Relaxed structures from a DFT study of these cases:
- the etch reaction Cu(s) + 2 HCl(g) + 2 pyridine(g) → CuCl2(py)2(g) + H2(g) (py = pyridine) of bulk Cu (Fm-3m)
- the reaction Cu* + 2 HCl(g) + 2 pyridine(g) → CuCl2(py)2(g) + H2(g) (py = pyridine) at the added Cu atom (originally bonded to 3 Cu) on Cu(111) with an adatom
- the added Cu atom (originally bonded to 3 Cu) carrying 2 Cl and 1 py (py = pyridine) on Cu(111) with an adatom

They can include metastable forms and reference structures, such as a clean host or a free molecule. Learned potentials proposed many of the starting structures, and made any amorphous part.

A molecule (C10Cl2CuH10N2, net moment 1 μB), relaxed in r2SCAN+rVV10:
25
C10Cl2CuH10N2
Cu -0.732 0.025 0.266
Cl -1.925 -0.482 -1.529
Cl -0.472 0.566 2.398
N -0.134 -1.867 0.609
C 0.989 -2.061 1.318
C 1.479 -3.326 1.592
C 0.771 -4.432 1.145
C -0.398 -4.229 0.428
C -0.814 -2.934 0.17
H 1.477 -1.168 1.683
H 2.396 -3.431 2.156
H 1.124 -5.434 1.354
H -0.988 -5.059 0.063
H -1.7 -2.712 -0.411
N -0.379 1.885 -0.421
C -0.569 2.981 0.324
C -0.341 4.255 -0.17
C 0.12 4.401 -1.47
C 0.324 3.264 -2.237
C 0.05 2.025 -1.684
H -0.898 2.802 1.339
H -0.522 5.111 0.465
H 0.314 5.385 -1.88
H 0.681 3.325 -3.256
H 0.148 1.111 -2.254
